Relaxed structures: I4/m Nb21S8(100) on I4/mmm WSi2(101)

1 cell of Nb21S8(100) on 4 of WSi2(101), with [001] along [010]; the film is strained by +0.3% and −4.6% in the plane and +2.2% along its normal. The learned potential PET-MAD placed the film on the substrate, for up to three pairs of terminations. DFT then relaxed up to 6 Å on each side of the interface, with the rest of the substrate held and the rest of the film rigid, and the same atoms of each slab alone.

The interface (42 Nb, 16 S, 32 Si and 16 W atoms), relaxed in r2SCAN+rVV10:
106
Lattice="3.2036 0 0 0 16.855 0 0 0 43.2" pbc="T T F"
Si 1.605 3.053 7.527
Si 0.004 7.267 7.527
Si 1.605 11.481 7.527
Si 0.004 15.694 7.527
W 1.604 0.613 8.472
W 0.003 4.827 8.472
W 1.604 9.04 8.472
W 0.003 13.254 8.472
Si 0.003 2.4 9.368
Si 1.605 6.614 9.368
Si 0.003 10.827 9.368
Si 1.605 15.041 9.368
Si 1.604 4.21 10.36
Si 0.002 8.424 10.36
Si 1.604 12.637 10.36
Si 0.002 16.851 10.36
W 1.602 1.793 11.39
W 0 6.007 11.39
W 1.602 10.221 11.39
W 0 14.434 11.39
Si 0.001 3.591 12.35
Si 1.603 7.805 12.35
Si 0.001 12.018 12.35
Si 1.603 16.232 12.35
Si 0.001 1.2 13.341
Si 0.001 9.603 13.315
Si 1.602 13.833 13.313
Si 1.602 5.396 13.36
W 0.001 7.182 14.329
W 1.602 11.417 14.291
W 0.001 15.643 14.346
W 1.602 2.991 14.361
Si 1.602 8.983 15.269
Si 0.001 13.18 15.275
Si 1.602 0.575 15.354
Si 0.001 4.805 15.4
Si 0.001 10.755 16.23
Si 1.602 14.997 16.247
Si 0.001 2.456 16.318
Si 1.602 6.595 16.383
W 0.001 8.403 17.176
W 1.602 12.512 17.234
W 1.602 4.193 17.4
W 0.001 16.747 17.358
Si 1.602 1.718 18.026
Si 0.001 14.171 17.963
Si 1.602 10.167 18.193
Si 0 6.159 18.452
Nb 1.602 14.807 19.74
Nb 0 2.482 19.824
Nb 0.001 8.829 19.878
Nb 0.001 12.143 19.874
S 0.001 16.735 19.957
S 0 4.559 20.935
Nb 1.602 6.453 21
S 1.603 10.514 21.023
Nb 1.602 0.578 21.642
Nb 0.001 14.98 22.032
S 0 7.95 22.258
Nb 1.601 3.307 22.453
Nb 1.603 12.737 22.455
Nb 0.001 10.369 22.999
Nb 0 5.644 23.356
Nb 0 0.975 23.858
Nb 1.602 7.936 24.21
Nb 1.603 15.427 24.285
S 3.202 3.353 24.471
Nb 0.002 13.195 24.776
Nb 1.605 10.94 25.375
S 1.602 0.819 25.719
Nb 1.6 4.834 25.725
S 0.001 6.75 25.766
Nb 0.001 16.01 26.566
Nb 0 8.999 26.694
Nb 0.001 2.438 26.784
S 0.002 11.753 27.045
Nb 1.605 13.729 27.231
Nb 3.201 5.979 28.147
S 1.602 7.955 28.327
Nb 1.604 0.388 28.596
Nb 1.604 10.709 28.676
Nb 1.602 3.696 28.805
S 0.002 2.02 29.642
S 1.604 12.949 29.614
Nb 0.002 14.863 29.658
Nb 0 8.762 29.997
Nb 1.602 6.511 30.598
S 1.607 16.342 30.896
Nb 0.001 4.26 31.079
Nb 0.001 11.77 31.119
Nb 1.601 1.835 31.604
Nb 1.604 14.071 32.014
Nb 1.603 9.337 32.421
Nb 0.002 6.995 32.876
Nb 0.004 16.357 32.914
S 1.605 11.676 32.977
Nb 1.603 4.779 33.346
Nb 0.005 2.568 33.897
Nb 0.003 13.177 34.145
S 0.004 9.195 34.46
S 1.603 15.123 34.493
Nb 1.608 0.735 34.906
Nb 1.606 7.413 35.13
Nb 1.607 10.941 35.187
Nb 0.005 5.185 35.641
S 1.606 3.228 35.718

The strained slab of I4/m Nb21S8(100) alone (42 Nb and 16 S atoms), relaxed in r2SCAN+rVV10:
58
Lattice="3.2036 0 0 0 16.855 0 0 0 30.24" pbc="T T F"
S 0 16.398 7.032
Nb 1.602 14.381 7.207
Nb 0.001 8.675 7.612
Nb 0.001 12.136 7.618
Nb 0 2.033 7.843
S 0 4.447 8.28
S 1.603 10.381 8.416
Nb 1.602 6.397 8.672
Nb 1.602 0.207 8.89
Nb 0.001 14.813 9.423
S 0 7.906 9.811
Nb 1.603 12.596 9.931
Nb 1.601 3.289 9.982
Nb 0.001 10.259 10.441
Nb 3.203 5.53 10.829
Nb 0 0.885 11.192
Nb 1.602 7.814 11.708
Nb 1.602 15.33 11.696
S 3.202 3.222 11.943
Nb 0.002 13.104 12.222
Nb 1.604 10.825 12.806
S 1.601 0.703 13.15
Nb 1.599 4.718 13.157
S 0.001 6.634 13.197
Nb 0 15.895 13.997
Nb 3.203 8.884 14.125
Nb 0 2.322 14.215
S 0.002 11.637 14.477
Nb 1.604 13.613 14.662
Nb 3.201 5.863 15.578
S 1.601 7.839 15.758
Nb 1.603 0.272 16.027
Nb 1.603 10.593 16.108
Nb 1.602 3.58 16.236
S 1.603 12.834 17.046
S 0.001 1.905 17.074
Nb 0.001 14.748 17.089
Nb 3.203 8.647 17.428
Nb 1.601 6.396 18.029
S 1.607 16.226 18.328
Nb 0 4.145 18.511
Nb 0 11.655 18.55
Nb 1.6 1.72 19.035
Nb 1.604 13.956 19.446
Nb 1.602 9.222 19.853
Nb 0.001 6.879 20.307
Nb 0.003 16.242 20.345
S 1.604 11.561 20.409
Nb 1.603 4.663 20.778
Nb 0.005 2.453 21.328
Nb 0.002 13.062 21.576
S 0.003 9.08 21.892
S 1.603 15.007 21.924
Nb 1.607 0.62 22.337
Nb 1.606 7.298 22.562
Nb 1.607 10.825 22.619
S 1.606 3.113 23.149
Nb 0.005 5.07 23.073
